Relaxed structures from a DFT study of AlHMe2 adsorbed on amorphous SiO2 with 4.1 OH per nm²

They can include metastable forms and reference structures, such as a clean host or a free molecule. Learned potentials proposed many of the starting structures, and made any amorphous part.

A slab (AlC2H19O60Si29), relaxed in r2SCAN+rVV10 with the first 34 atoms held:
111
Lattice="12.0481 0 0 -0.1842 12.0409 0 0 0 32" pbc="T T F"
H 6.495 8.504 5
H 1.397 2.37 5.221
H 5.891 4.253 5.189
H 11.44 11.547 5.236
O 0.269 11.591 5.618
O 0.771 2.226 5.933
O 8.161 3.645 6.092
H 10.633 4.226 6.212
Si 6.606 3.958 6.436
Si 6.571 8.685 6.449
Si 0.771 0.764 6.654
O 7.192 10.182 6.744
H 2.94 4.14 6.884
Si 9.444 3.98 7.027
O 5.941 2.668 7.147
O 7.549 7.546 7.092
O 5.076 8.57 7.086
O 2.237 0.405 7.21
O 6.488 5.182 7.481
O 9.145 0.083 7.704
O 11.695 0.874 7.784
O 9.067 5.368 7.81
O 3.884 10.753 7.875
O 9.703 2.679 7.951
Si 7.654 6.183 7.968
Si 7.948 10.878 8
Si 3.326 0.06 8.346
Si 10.2 1.178 8.301
Si 4.285 9.267 8.312
O 8.806 9.659 8.647
O 2.967 8.441 8.835
O 6.863 11.426 9.101
O 5.329 9.28 9.562
O 2.308 11.819 9.685
Si 3.006 4.296 8.331
O 2.999 5.892 8.465
O 4.472 1.166 8.662
Si 5.361 2.52 8.665
O 4.379 3.75 8.985
O 1.803 3.588 9.157
O 7.316 6.421 9.533
Si 2.847 7.022 9.577
O 6.531 2.649 9.799
O 10.347 1.089 9.902
Si 9.202 9.474 10.215
O 1.409 6.788 10.295
O 10.693 9.981 10.496
O 11.734 3.263 10.563
O 4.134 7.031 10.578
Si 1.301 3.303 10.675
O 8.996 7.961 10.714
Si 7.109 11.489 10.706
O 9.055 3.178 10.785
Si 10.46 2.344 10.928
Si 4.959 8.404 10.913
O 7.947 0.874 11.021
Si 7.614 2.447 10.988
Si 7.65 7.086 10.96
Si 2.016 0.278 11.143
O 8.193 10.374 11.102
O 1.957 1.911 11.221
O 0.343 11.77 11.361
O 6.407 8.001 11.491
O 1.698 4.564 11.649
O 5.878 11.324 11.745
Si 1.186 6.113 11.759
Si 11.45 10.551 11.804
O 3.972 9.26 11.854
O 7.929 6.04 12.156
O 0.261 9.288 12.335
O 2.771 11.622 12.27
O 10.73 1.794 12.41
O 11.723 6.125 12.37
O 7.129 2.77 12.509
O 1.976 7.154 12.737
O 10.412 11.192 12.889
Si 3.369 10.277 12.963
Si 1.184 8.444 13.372
Si 5.951 11.276 13.398
Si 10.331 0.655 13.492
H 8.029 10.46 13.631
O 8.739 0.885 13.736
Si 8.238 6.449 13.709
O 9.699 7.173 13.738
Si 7.412 1.806 13.799
Si 11.197 6.608 13.85
O 2.288 9.493 13.888
O 7.123 10.264 13.896
O 4.569 10.683 13.947
O 6.219 0.746 13.958
H 7.031 8.311 14.18
O 7.108 7.364 14.372
O 0.15 7.762 14.425
O 8.369 5.069 14.583
O 11.161 0.797 14.851
H 7.661 3.756 14.886
H 9.268 4.935 14.943
O 11.072 5.346 14.873
O 7.468 2.786 15.111
H 11.819 4.83 15.179
H 10.783 1.438 15.497
H 9.936 2.561 16.227
H 8.119 11.818 16.323
Al 8.399 2.342 16.789
H 6.825 0.329 17.104
C 7.911 0.467 17.075
H 7.993 4.777 17.567
H 8.29 0.116 18.04
C 7.824 3.778 17.982
H 6.757 3.708 18.216
H 8.357 3.744 18.936

A slab (AlC2H19O60Si29), relaxed in r2SCAN+rVV10 with the first 34 atoms held:
111
Lattice="12.0481 0 0 -0.1842 12.0409 0 0 0 32" pbc="T T F"
H 6.495 8.504 5
H 1.397 2.37 5.221
H 5.891 4.253 5.189
H 11.44 11.547 5.236
O 0.269 11.591 5.618
O 0.771 2.226 5.933
O 8.161 3.645 6.092
H 10.633 4.226 6.212
Si 6.606 3.958 6.436
Si 6.571 8.685 6.449
Si 0.771 0.764 6.654
O 7.192 10.182 6.744
H 2.94 4.14 6.884
Si 9.444 3.98 7.027
O 5.941 2.668 7.147
O 7.549 7.546 7.092
O 5.076 8.57 7.086
O 2.237 0.405 7.21
O 6.488 5.182 7.481
O 9.145 0.083 7.704
O 11.695 0.874 7.784
O 9.067 5.368 7.81
O 3.884 10.753 7.875
O 9.703 2.679 7.951
Si 7.654 6.183 7.968
Si 7.948 10.878 8
Si 3.326 0.06 8.346
Si 10.2 1.178 8.301
Si 4.285 9.267 8.312
O 8.806 9.659 8.647
O 2.967 8.441 8.835
O 6.863 11.426 9.101
O 5.329 9.28 9.562
O 2.308 11.819 9.685
Si 3.006 4.296 8.331
O 2.999 5.892 8.465
O 4.473 1.166 8.662
Si 5.361 2.52 8.665
O 4.378 3.75 8.985
O 1.803 3.588 9.158
O 7.316 6.421 9.533
Si 2.847 7.022 9.577
O 6.531 2.65 9.799
O 10.346 1.088 9.902
Si 9.201 9.474 10.215
O 1.409 6.788 10.295
O 10.693 9.981 10.496
O 11.733 3.263 10.562
O 4.134 7.031 10.578
Si 1.301 3.303 10.675
O 8.996 7.961 10.715
Si 7.108 11.489 10.706
O 9.056 3.178 10.786
Si 10.46 2.344 10.928
Si 4.959 8.404 10.913
O 7.946 0.874 11.022
Si 7.614 2.448 10.988
Si 7.65 7.086 10.96
Si 2.015 0.278 11.143
O 8.193 10.374 11.103
O 1.957 1.911 11.221
O 0.342 11.771 11.359
O 6.406 8.001 11.491
O 1.697 4.565 11.649
O 5.877 11.323 11.744
Si 1.185 6.113 11.759
Si 11.45 10.552 11.804
O 3.972 9.26 11.855
O 7.929 6.04 12.155
O 0.262 9.289 12.335
O 2.769 11.621 12.27
O 10.732 1.794 12.411
O 11.722 6.126 12.369
O 7.129 2.771 12.509
O 1.975 7.154 12.737
O 10.412 11.193 12.889
Si 3.369 10.277 12.964
Si 1.184 8.445 13.372
Si 5.95 11.276 13.397
Si 10.33 0.655 13.492
H 8.027 10.458 13.626
O 8.739 0.886 13.735
Si 8.237 6.448 13.709
O 9.697 7.173 13.738
Si 7.411 1.807 13.799
Si 11.196 6.609 13.85
O 2.288 9.492 13.889
O 7.122 10.265 13.896
O 4.568 10.684 13.948
O 6.218 0.746 13.956
H 7.029 8.31 14.179
O 7.106 7.363 14.37
O 0.148 7.763 14.424
O 8.369 5.069 14.584
O 11.159 0.798 14.852
H 7.66 3.756 14.887
H 9.267 4.936 14.945
O 11.072 5.347 14.872
O 7.465 2.787 15.112
H 11.822 4.84 15.187
H 10.777 1.432 15.502
H 9.924 2.55 16.244
H 8.089 11.815 16.323
Al 8.383 2.337 16.796
H 6.798 0.333 17.104
C 7.884 0.464 17.076
H 7.967 4.771 17.58
H 8.261 0.109 18.041
C 7.797 3.77 17.988
H 6.729 3.696 18.215
H 8.324 3.733 18.947

A slab (AlC2H19O60Si29), relaxed in r2SCAN+rVV10 with the first 34 atoms held:
111
Lattice="12.0481 0 0 -0.1842 12.0409 0 0 0 32" pbc="T T F"
H 6.495 8.504 5
H 1.397 2.37 5.221
H 5.891 4.253 5.189
H 11.44 11.547 5.236
O 0.269 11.591 5.618
O 0.771 2.226 5.933
O 8.161 3.645 6.092
H 10.633 4.226 6.212
Si 6.606 3.958 6.436
Si 6.571 8.685 6.449
Si 0.771 0.764 6.654
O 7.192 10.182 6.744
H 2.94 4.14 6.884
Si 9.444 3.98 7.027
O 5.941 2.668 7.147
O 7.549 7.546 7.092
O 5.076 8.57 7.086
O 2.237 0.405 7.21
O 6.488 5.182 7.481
O 9.145 0.083 7.704
O 11.695 0.874 7.784
O 9.067 5.368 7.81
O 3.884 10.753 7.875
O 9.703 2.679 7.951
Si 7.654 6.183 7.968
Si 7.948 10.878 8
Si 3.326 0.06 8.346
Si 10.2 1.178 8.301
Si 4.285 9.267 8.312
O 8.806 9.659 8.647
O 2.967 8.441 8.835
O 6.863 11.426 9.101
O 5.329 9.28 9.562
O 2.308 11.819 9.685
Si 3.007 4.296 8.331
O 2.999 5.892 8.464
O 4.472 1.166 8.662
Si 5.361 2.52 8.665
O 4.379 3.75 8.985
O 1.803 3.588 9.157
O 7.316 6.421 9.533
Si 2.847 7.022 9.577
O 6.531 2.65 9.799
O 10.347 1.089 9.902
Si 9.202 9.474 10.215
O 1.409 6.788 10.295
O 10.693 9.981 10.495
O 11.734 3.264 10.563
O 4.135 7.031 10.578
Si 1.301 3.304 10.674
O 8.996 7.961 10.714
Si 7.109 11.489 10.706
O 9.056 3.178 10.785
Si 10.461 2.344 10.928
Si 4.96 8.404 10.913
O 7.947 0.874 11.021
Si 7.614 2.447 10.987
Si 7.651 7.086 10.96
Si 2.016 0.278 11.143
O 8.193 10.374 11.102
O 1.957 1.911 11.221
O 0.344 11.77 11.36
O 6.407 8.001 11.491
O 1.699 4.564 11.649
O 5.878 11.324 11.745
Si 1.186 6.113 11.759
Si 11.451 10.551 11.804
O 3.972 9.261 11.854
O 7.929 6.041 12.156
O 0.262 9.288 12.334
O 2.771 11.622 12.27
O 10.731 1.794 12.41
O 11.723 6.125 12.37
O 7.13 2.77 12.509
O 1.977 7.154 12.737
O 10.413 11.191 12.888
Si 3.37 10.277 12.963
Si 1.185 8.445 13.372
Si 5.952 11.276 13.398
Si 10.331 0.654 13.491
H 8.029 10.461 13.635
O 8.74 0.884 13.735
Si 8.239 6.45 13.71
O 9.699 7.173 13.737
Si 7.413 1.806 13.799
Si 11.197 6.609 13.85
O 2.289 9.493 13.888
O 7.123 10.265 13.897
O 4.569 10.684 13.947
O 6.219 0.746 13.959
H 7.032 8.312 14.179
O 7.109 7.366 14.372
O 0.15 7.762 14.425
O 8.37 5.071 14.584
O 11.162 0.797 14.851
H 7.664 3.757 14.886
H 9.27 4.936 14.943
O 11.073 5.347 14.873
O 7.47 2.787 15.111
H 11.819 4.829 15.177
H 10.784 1.438 15.496
H 9.937 2.562 16.227
H 8.122 11.819 16.316
Al 8.401 2.341 16.788
H 6.827 0.327 17.099
C 7.913 0.466 17.07
H 7.99 4.775 17.57
H 8.293 0.113 18.034
C 7.824 3.775 17.984
H 6.758 3.702 18.221
H 8.36 3.741 18.937

A slab (AlC2H19O60Si29), relaxed in r2SCAN+rVV10 with the first 34 atoms held:
111
Lattice="12.0481 0 0 -0.1842 12.0409 0 0 0 32" pbc="T T F"
H 6.495 8.504 5
H 1.397 2.37 5.221
H 5.891 4.253 5.189
H 11.44 11.547 5.236
O 0.269 11.591 5.618
O 0.771 2.226 5.933
O 8.161 3.645 6.092
H 10.633 4.226 6.212
Si 6.606 3.958 6.436
Si 6.571 8.685 6.449
Si 0.771 0.764 6.654
O 7.192 10.182 6.744
H 2.94 4.14 6.884
Si 9.444 3.98 7.027
O 5.941 2.668 7.147
O 7.549 7.546 7.092
O 5.076 8.57 7.086
O 2.237 0.405 7.21
O 6.488 5.182 7.481
O 9.145 0.083 7.704
O 11.695 0.874 7.784
O 9.067 5.368 7.81
O 3.884 10.753 7.875
O 9.703 2.679 7.951
Si 7.654 6.183 7.968
Si 7.948 10.878 8
Si 3.326 0.06 8.346
Si 10.2 1.178 8.301
Si 4.285 9.267 8.312
O 8.806 9.659 8.647
O 2.967 8.441 8.835
O 6.863 11.426 9.101
O 5.329 9.28 9.562
O 2.308 11.819 9.685
Si 3.016 4.296 8.33
O 3.026 5.893 8.46
O 4.472 1.16 8.657
Si 5.363 2.512 8.663
O 4.382 3.743 8.989
O 1.803 3.603 9.153
O 7.307 6.462 9.517
Si 2.857 7.021 9.571
O 6.536 2.607 9.785
O 10.355 1.104 9.901
Si 9.176 9.468 10.222
O 1.412 6.791 10.272
O 11.728 3.294 10.549
O 10.651 10.015 10.497
O 4.134 7.035 10.584
O 9.039 3.179 10.745
Si 1.295 3.321 10.669
Si 7.1 11.514 10.699
O 8.997 7.962 10.75
Si 10.453 2.375 10.918
Si 4.979 8.393 10.92
O 7.977 0.868 11.042
Si 7.609 2.444 10.991
Si 7.666 7.053 10.969
Si 1.993 0.291 11.131
O 8.127 10.338 11.12
O 1.948 1.923 11.209
O 0.312 11.805 11.35
O 6.414 7.949 11.526
O 1.706 4.581 11.641
Si 1.181 6.126 11.738
O 5.85 11.378 11.722
Si 11.396 10.61 11.802
O 4.013 9.264 11.877
O 7.986 5.895 12.025
O 11.719 6.146 12.335
O 2.741 11.616 12.251
O 10.743 1.827 12.397
O 0.211 9.357 12.357
O 7.07 2.789 12.474
O 1.944 7.195 12.716
O 10.314 11.251 12.844
Si 3.358 10.286 12.951
H 7.789 10.196 13.095
Si 1.141 8.479 13.354
Si 5.893 11.399 13.364
Si 10.282 0.721 13.473
O 9.323 4.188 13.49
Si 8.587 5.635 13.507
O 8.739 1.047 13.825
O 7.148 10.386 13.804
Si 7.386 1.964 13.865
Si 11.28 6.512 13.881
O 9.695 6.793 13.852
O 2.274 9.503 13.874
O 4.541 10.762 13.933
O 6.227 0.819 13.963
H 9.99 4.046 14.175
O 0.101 7.796 14.404
O 7.422 5.618 14.629
O 11.246 0.904 14.757
O 11.536 5.24 14.865
H 7.144 6.505 14.96
H 10.004 9.657 14.955
H 7.23 3.846 15.099
O 7.267 2.877 15.166
H 7.022 8.011 15.191
H 11.221 0.221 15.432
H 0.291 5.185 15.384
Al 7.458 9.537 15.558
C 9.38 9.846 15.832
H 9.518 10.891 16.139
H 9.782 9.23 16.642
H 5.16 10.241 16.559
H 6.294 11.587 16.625
C 6.209 10.498 16.716
H 6.44 10.266 17.761

A slab (AlC2H19O60Si29), relaxed in r2SCAN+rVV10 with the first 34 atoms held:
111
Lattice="12.0481 0 0 -0.1842 12.0409 0 0 0 32" pbc="T T F"
H 6.495 8.504 5
H 1.397 2.37 5.221
H 5.891 4.253 5.189
H 11.44 11.547 5.236
O 0.269 11.591 5.618
O 0.771 2.226 5.933
O 8.161 3.645 6.092
H 10.633 4.226 6.212
Si 6.606 3.958 6.436
Si 6.571 8.685 6.449
Si 0.771 0.764 6.654
O 7.192 10.182 6.744
H 2.94 4.14 6.884
Si 9.444 3.98 7.027
O 5.941 2.668 7.147
O 7.549 7.546 7.092
O 5.076 8.57 7.086
O 2.237 0.405 7.21
O 6.488 5.182 7.481
O 9.145 0.083 7.704
O 11.695 0.874 7.784
O 9.067 5.368 7.81
O 3.884 10.753 7.875
O 9.703 2.679 7.951
Si 7.654 6.183 7.968
Si 7.948 10.878 8
Si 3.326 0.06 8.346
Si 10.2 1.178 8.301
Si 4.285 9.267 8.312
O 8.806 9.659 8.647
O 2.967 8.441 8.835
O 6.863 11.426 9.101
O 5.329 9.28 9.562
O 2.308 11.819 9.685
Si 3.031 4.306 8.323
O 3.064 5.904 8.421
O 4.473 1.162 8.657
Si 5.371 2.51 8.671
O 4.382 3.737 8.995
O 1.801 3.653 9.164
O 7.32 6.414 9.537
Si 2.876 7.009 9.553
O 6.543 2.623 9.797
O 10.39 1.134 9.902
Si 9.192 9.469 10.215
O 1.439 6.688 10.258
O 10.68 9.983 10.508
O 11.732 3.361 10.6
O 4.145 7.03 10.567
Si 1.299 3.306 10.659
O 9.003 7.954 10.706
Si 7.111 11.499 10.705
O 9.049 3.196 10.776
Si 10.465 2.397 10.925
Si 4.969 8.403 10.914
O 7.984 0.868 11.029
Si 7.616 2.441 11.006
Si 7.658 7.079 10.966
Si 2.002 0.257 11.142
O 8.176 10.361 11.099
O 1.868 1.885 11.169
O 0.339 11.738 11.386
O 6.416 8.001 11.487
O 1.834 4.53 11.7
O 5.868 11.342 11.725
Si 1.234 6.104 11.756
Si 11.405 10.558 11.832
O 3.975 9.256 11.852
O 7.952 6.055 12.172
O 2.77 11.62 12.264
O 10.742 1.838 12.406
H 5.241 5.423 12.445
O 11.79 6.038 12.381
O 0.176 9.289 12.414
O 7.133 2.779 12.508
H 3.876 2.588 12.615
O 1.989 7.208 12.674
O 10.34 11.24 12.869
Si 3.379 10.28 12.958
Al 3.345 3.927 13.29
C 4.644 5.376 13.358
Si 1.175 8.451 13.38
Si 5.958 11.3 13.379
Si 10.301 0.708 13.48
H 8.041 10.475 13.533
H 4.27 6.377 13.578
Si 8.271 6.482 13.723
O 9.767 7.148 13.712
O 8.762 1.02 13.838
Si 7.37 1.893 13.874
Si 11.24 6.541 13.857
O 2.284 9.503 13.877
O 7.15 10.295 13.854
O 4.584 10.683 13.935
O 6.24 0.746 13.954
H 7.112 8.41 14.115
H 5.341 5.118 14.168
H 1.027 3.345 14.279
O 7.203 7.479 14.368
O 0.21 7.683 14.437
O 8.35 5.141 14.643
C 1.933 3.825 14.669
O 11.253 0.765 14.784
O 11.111 5.277 14.872
H 11.898 4.737 15.037
H 1.713 4.839 15.029
H 9.247 4.962 14.97
H 7.511 3.751 15.054
O 7.257 2.813 15.171
H 11.048 1.383 15.486
H 2.25 3.249 15.543

A slab (AlC2H19O60Si29), relaxed in r2SCAN+rVV10 with the first 34 atoms held:
111
Lattice="12.0481 0 0 -0.1842 12.0409 0 0 0 32" pbc="T T F"
H 6.495 8.504 5
H 1.397 2.37 5.221
H 5.891 4.253 5.189
H 11.44 11.547 5.236
O 0.269 11.591 5.618
O 0.771 2.226 5.933
O 8.161 3.645 6.092
H 10.633 4.226 6.212
Si 6.606 3.958 6.436
Si 6.571 8.685 6.449
Si 0.771 0.764 6.654
O 7.192 10.182 6.744
H 2.94 4.14 6.884
Si 9.444 3.98 7.027
O 5.941 2.668 7.147
O 7.549 7.546 7.092
O 5.076 8.57 7.086
O 2.237 0.405 7.21
O 6.488 5.182 7.481
O 9.145 0.083 7.704
O 11.695 0.874 7.784
O 9.067 5.368 7.81
O 3.884 10.753 7.875
O 9.703 2.679 7.951
Si 7.654 6.183 7.968
Si 7.948 10.878 8
Si 3.326 0.06 8.346
Si 10.2 1.178 8.301
Si 4.285 9.267 8.312
O 8.806 9.659 8.647
O 2.967 8.441 8.835
O 6.863 11.426 9.101
O 5.329 9.28 9.562
O 2.308 11.819 9.685
Si 2.97 4.285 8.343
O 3 5.882 8.482
Si 5.338 2.518 8.641
O 4.472 1.156 8.654
O 4.337 3.723 8.993
O 1.755 3.589 9.181
O 7.356 6.435 9.54
Si 2.891 7.021 9.593
O 6.562 2.651 9.685
O 10.293 1.08 9.908
Si 9.297 9.509 10.194
O 1.5 6.749 10.376
O 10.848 9.871 10.376
O 4.19 7.043 10.578
Si 1.261 3.245 10.694
O 11.693 3.183 10.65
O 9.031 8.016 10.732
Si 7.188 11.548 10.693
O 9.01 3.218 10.792
Si 5.016 8.414 10.914
Si 10.366 2.313 10.964
Si 7.538 2.535 10.959
Si 7.704 7.118 10.955
O 7.885 0.966 11.116
O 8.381 10.527 11.068
Si 1.999 0.226 11.159
O 1.922 1.858 11.231
O 0.338 11.693 11.444
O 6.471 8.044 11.479
O 1.668 4.479 11.697
Si 11.676 10.26 11.719
O 5.957 11.283 11.707
Si 1.24 6.039 11.808
O 0.835 9.148 11.89
O 4.068 9.267 11.887
O 7.976 6.089 12.168
O 6.826 3.026 12.317
O 11.754 6.192 12.34
O 2.82 11.622 12.268
O 10.48 1.73 12.46
O 2.068 6.963 12.886
O 10.752 10.237 13.021
Si 3.505 10.326 12.969
Si 1.434 8.426 13.209
Si 6.092 11.399 13.345
H 8.166 10.512 13.432
Si 8.243 6.542 13.713
O 6.442 0.874 13.821
Si 6.995 2.392 13.815
Si 11.277 6.708 13.818
O 9.747 7.164 13.771
O 2.474 9.446 13.882
O 7.303 10.437 13.863
O 4.705 10.816 13.926
Si 10.073 1.81 14.021
H 7.17 8.53 14.076
O 8.573 2.348 14.192
O 0.101 8.116 14.184
O 7.177 7.585 14.299
H 10.235 0.483 14.625
O 8.151 5.177 14.594
H 0.982 11.692 14.631
Al 11.156 9.874 14.707
O 11.055 2.89 14.795
O 6.131 3.214 14.889
H 11.369 4.702 14.852
H 6.437 4.122 15.001
O 11.595 5.643 14.974
H 11.873 2.519 15.142
H 8.617 5.162 15.434
C 0.482 11.094 15.4
H 8.823 9.035 15.591
C 9.792 9.334 15.985
H 1.266 10.61 15.986
H -0.023 11.792 16.078
H 10.165 8.493 16.583
H 9.616 10.15 16.693

A slab (H12O60Si29), relaxed in r2SCAN+rVV10 with the first 34 atoms held:
101
Lattice="12.0481 0 0 -0.1842 12.0409 0 0 0 28" pbc="T T F"
H 6.495 8.504 5
H 1.397 2.37 5.221
H 5.891 4.253 5.189
H 11.44 11.547 5.236
O 0.269 11.591 5.618
O 0.771 2.226 5.933
O 8.161 3.645 6.092
H 10.633 4.226 6.212
Si 6.606 3.958 6.436
Si 6.571 8.685 6.449
Si 0.771 0.764 6.654
O 7.192 10.182 6.744
H 2.94 4.14 6.884
Si 9.444 3.98 7.027
O 5.941 2.668 7.147
O 7.549 7.546 7.092
O 5.076 8.57 7.086
O 2.237 0.405 7.21
O 6.488 5.182 7.481
O 9.145 0.083 7.704
O 11.695 0.874 7.784
O 9.067 5.368 7.81
O 3.884 10.753 7.875
O 9.703 2.679 7.951
Si 7.654 6.183 7.968
Si 7.948 10.878 8
Si 3.326 0.06 8.346
Si 10.2 1.178 8.301
Si 4.285 9.267 8.312
O 8.806 9.659 8.647
O 2.967 8.441 8.835
O 6.863 11.426 9.101
O 5.329 9.28 9.562
O 2.308 11.819 9.685
Si 3.017 4.295 8.329
O 3.016 5.892 8.454
O 4.471 1.165 8.66
Si 5.367 2.515 8.669
O 4.386 3.747 8.988
O 1.809 3.596 9.157
O 7.322 6.419 9.536
Si 2.854 7.018 9.568
O 6.529 2.623 9.809
O 10.352 1.096 9.902
Si 9.196 9.473 10.215
O 1.409 6.779 10.272
O 11.73 3.279 10.548
O 10.681 9.997 10.503
O 4.136 7.027 10.574
Si 1.298 3.309 10.669
O 9.001 7.96 10.715
Si 7.106 11.492 10.705
O 9.042 3.182 10.774
Si 10.452 2.365 10.912
Si 4.96 8.4 10.91
O 7.966 0.862 11.034
Si 7.609 2.435 11.01
Si 7.655 7.082 10.966
Si 2.011 0.279 11.142
O 8.178 10.362 11.104
O 1.947 1.913 11.217
O 0.335 11.78 11.374
O 6.407 7.997 11.489
O 1.69 4.568 11.651
Si 1.18 6.119 11.739
O 5.863 11.324 11.725
O 3.964 9.254 11.847
Si 11.426 10.573 11.815
O 7.94 6.051 12.171
O 11.714 6.139 12.343
O 2.765 11.62 12.268
O 10.725 1.833 12.404
O 0.225 9.31 12.366
O 7.133 2.759 12.522
O 1.964 7.17 12.711
O 10.37 11.222 12.887
Si 3.37 10.274 12.956
Si 1.173 8.449 13.367
Si 5.952 11.278 13.377
Si 10.304 0.702 13.471
H 8.013 10.413 13.48
Si 8.236 6.46 13.73
O 8.745 0.932 13.807
Si 11.196 6.6 13.833
O 9.705 7.181 13.758
O 6.225 0.729 13.948
Si 7.385 1.85 13.875
O 2.282 9.495 13.882
O 7.136 10.264 13.854
O 4.574 10.672 13.936
H 7.03 8.342 14.131
O 7.113 7.406 14.367
O 0.154 7.748 14.422
O 8.342 5.11 14.631
O 11.256 0.964 14.754
O 11.109 5.309 14.828
H 11.838 4.689 14.902
H 9.248 4.925 14.928
H 7.537 3.698 15.07
O 7.317 2.753 15.185
H 11.154 0.418 15.535
